Relaxed structures from a DFT study of NHN adsorbed on Mo/N-terminated β-Mo2N(001)

They can include metastable forms and reference structures, such as a clean host or a free molecule. Learned potentials proposed many of the starting structures, and made any amorphous part.

A slab (HMo72N38), relaxed in rev-vdW-DF2 with the first 72 atoms held:
111
Lattice="12.0037 0 0 -3.0009 9.0027 0 0 0 25" pbc="T T F"
Mo 1.511 1.5 6
Mo 7.512 1.5 6
Mo -1.49 4.501 6
Mo 4.511 4.501 6
Mo 1.51 7.502 6
Mo 7.512 7.502 6
N 0.01 0 6.094
N 6.012 0 6.094
N 3.011 3.001 6.094
N 9.013 3.001 6.094
N 0.01 6.002 6.094
N 6.012 6.002 6.094
Mo 4.511 1.5 6.188
Mo 10.513 1.5 6.188
Mo 1.511 4.501 6.188
Mo 7.512 4.501 6.188
Mo -1.49 7.502 6.188
Mo 4.511 7.502 6.188
Mo 3.011 0 7.997
Mo 9.013 0 7.997
Mo 0.01 3.001 7.997
Mo 6.012 3.001 7.997
Mo 3.011 6.002 7.997
Mo 9.013 6.002 7.997
N 1.511 1.5 8.091
N 7.512 1.5 8.091
N -1.49 4.501 8.091
N 4.511 4.501 8.091
N 1.51 7.502 8.091
N 7.512 7.502 8.091
Mo 0.01 0 8.185
Mo 6.012 0 8.185
Mo 3.011 3.001 8.185
Mo 9.013 3.001 8.185
Mo 0.01 6.002 8.185
Mo 6.012 6.002 8.185
Mo 4.511 1.5 9.993
Mo 10.513 1.5 9.993
Mo 1.511 4.501 9.993
Mo 7.512 4.501 9.993
Mo -1.49 7.502 9.993
Mo 4.511 7.502 9.993
N 3.011 0 10.088
N 9.013 0 10.088
N 0.01 3.001 10.088
N 6.012 3.001 10.088
N 3.011 6.002 10.088
N 9.013 6.002 10.088
Mo 1.511 1.5 10.182
Mo 7.512 1.5 10.182
Mo -1.49 4.501 10.182
Mo 4.511 4.501 10.182
Mo 1.51 7.502 10.182
Mo 7.512 7.502 10.182
Mo 0.01 0 11.99
Mo 6.012 0 11.99
Mo 3.011 3.001 11.99
Mo 9.013 3.001 11.99
Mo 0.01 6.002 11.99
Mo 6.012 6.002 11.99
N 4.511 1.5 12.084
N 10.513 1.5 12.084
N 1.511 4.501 12.084
N 7.512 4.501 12.084
N -1.49 7.502 12.084
N 4.511 7.502 12.084
Mo 3.011 0 12.178
Mo 9.013 0 12.178
Mo 0.01 3.001 12.178
Mo 6.012 3.001 12.178
Mo 3.011 6.002 12.178
Mo 9.013 6.002 12.178
N 9.011 3.003 14.049
N 11.999 0.011 14.059
Mo 7.532 1.484 14.149
N 3.016 2.988 14.057
Mo -1.497 4.509 14.137
N -0.002 6.014 14.062
N 6.005 5.994 14.053
N 3.022 8.988 14.058
Mo 1.531 1.507 14.174
Mo 10.46 1.464 14.248
Mo 1.495 4.486 14.217
Mo 4.515 4.48 14.153
Mo 1.501 7.486 14.192
Mo 7.503 7.513 14.154
Mo 4.579 7.558 14.234
Mo 4.517 1.475 14.252
Mo 7.506 4.502 14.264
Mo -1.487 7.524 14.252
Mo 3.027 0.013 16.009
Mo 6.027 2.976 15.985
Mo 8.97 2.998 16.046
Mo 0.07 3.103 16.029
Mo 6.026 6.032 16.05
Mo 9.003 6.024 15.979
Mo 6.015 9 15.993
Mo 0.017 0.008 16.052
Mo 2.922 3.077 16.116
Mo 0.057 5.945 16.098
Mo 2.967 5.898 16.09
Mo 3.003 8.992 16.052
N 1.507 1.473 16.331
N 7.517 1.462 16.338
N 4.62 4.472 16.274
N 10.424 4.515 16.26
N 1.512 7.519 16.343
N 7.513 7.53 16.341
N 2.24 4.521 17.417
N 0.831 4.515 17.528
H 0.53 4.496 18.513

A slab (HMo72N38), relaxed in rev-vdW-DF2 with the first 72 atoms held:
111
Lattice="12.0037 0 0 -3.0009 9.0027 0 0 0 25" pbc="T T F"
Mo 1.511 1.5 6
Mo 7.512 1.5 6
Mo -1.49 4.501 6
Mo 4.511 4.501 6
Mo 1.51 7.502 6
Mo 7.512 7.502 6
N 0.01 0 6.094
N 6.012 0 6.094
N 3.011 3.001 6.094
N 9.013 3.001 6.094
N 0.01 6.002 6.094
N 6.012 6.002 6.094
Mo 4.511 1.5 6.188
Mo 10.513 1.5 6.188
Mo 1.511 4.501 6.188
Mo 7.512 4.501 6.188
Mo -1.49 7.502 6.188
Mo 4.511 7.502 6.188
Mo 3.011 0 7.997
Mo 9.013 0 7.997
Mo 0.01 3.001 7.997
Mo 6.012 3.001 7.997
Mo 3.011 6.002 7.997
Mo 9.013 6.002 7.997
N 1.511 1.5 8.091
N 7.512 1.5 8.091
N -1.49 4.501 8.091
N 4.511 4.501 8.091
N 1.51 7.502 8.091
N 7.512 7.502 8.091
Mo 0.01 0 8.185
Mo 6.012 0 8.185
Mo 3.011 3.001 8.185
Mo 9.013 3.001 8.185
Mo 0.01 6.002 8.185
Mo 6.012 6.002 8.185
Mo 4.511 1.5 9.993
Mo 10.513 1.5 9.993
Mo 1.511 4.501 9.993
Mo 7.512 4.501 9.993
Mo -1.49 7.502 9.993
Mo 4.511 7.502 9.993
N 3.011 0 10.088
N 9.013 0 10.088
N 0.01 3.001 10.088
N 6.012 3.001 10.088
N 3.011 6.002 10.088
N 9.013 6.002 10.088
Mo 1.511 1.5 10.182
Mo 7.512 1.5 10.182
Mo -1.49 4.501 10.182
Mo 4.511 4.501 10.182
Mo 1.51 7.502 10.182
Mo 7.512 7.502 10.182
Mo 0.01 0 11.99
Mo 6.012 0 11.99
Mo 3.011 3.001 11.99
Mo 9.013 3.001 11.99
Mo 0.01 6.002 11.99
Mo 6.012 6.002 11.99
N 4.511 1.5 12.084
N 10.513 1.5 12.084
N 1.511 4.501 12.084
N 7.512 4.501 12.084
N -1.49 7.502 12.084
N 4.511 7.502 12.084
Mo 3.011 0 12.178
Mo 9.013 0 12.178
Mo 0.01 3.001 12.178
Mo 6.012 3.001 12.178
Mo 3.011 6.002 12.178
Mo 9.013 6.002 12.178
N 5.998 0.019 14.06
N 3.011 3.007 14.064
N 9.028 2.99 14.07
N 0.012 5.998 14.058
N 5.998 6.014 14.081
N -2.977 8.986 14.051
Mo 1.526 1.491 14.155
Mo 7.513 1.519 14.166
Mo -1.484 4.49 14.153
Mo 4.516 4.512 14.179
Mo 7.502 4.489 14.164
Mo 1.5 7.509 14.161
Mo 7.495 7.508 14.151
Mo -1.422 7.56 14.244
Mo 4.495 1.497 14.277
Mo 10.516 1.484 14.253
Mo 1.506 4.503 14.269
Mo 4.522 7.527 14.251
Mo 0.023 0.022 16.044
Mo 3.015 0.003 15.987
Mo 9.031 0.014 15.993
Mo -0.009 3.006 15.996
Mo 6.032 3.031 16.003
Mo 3.042 6.016 15.989
Mo 2.964 3.002 16.061
Mo 8.829 3.09 16.082
Mo 6.135 5.833 16.089
Mo 0.023 6.024 16.054
Mo 8.981 5.96 16.084
Mo 3.017 8.966 16.05
N 1.513 1.489 16.343
N 7.478 1.459 16.327
N -1.446 4.482 16.295
N 4.463 4.485 16.33
N 1.509 7.504 16.345
N 7.501 7.563 16.285
N 7.702 4.663 17.132
N 8.343 5.442 18.085
H 9.032 4.864 18.597
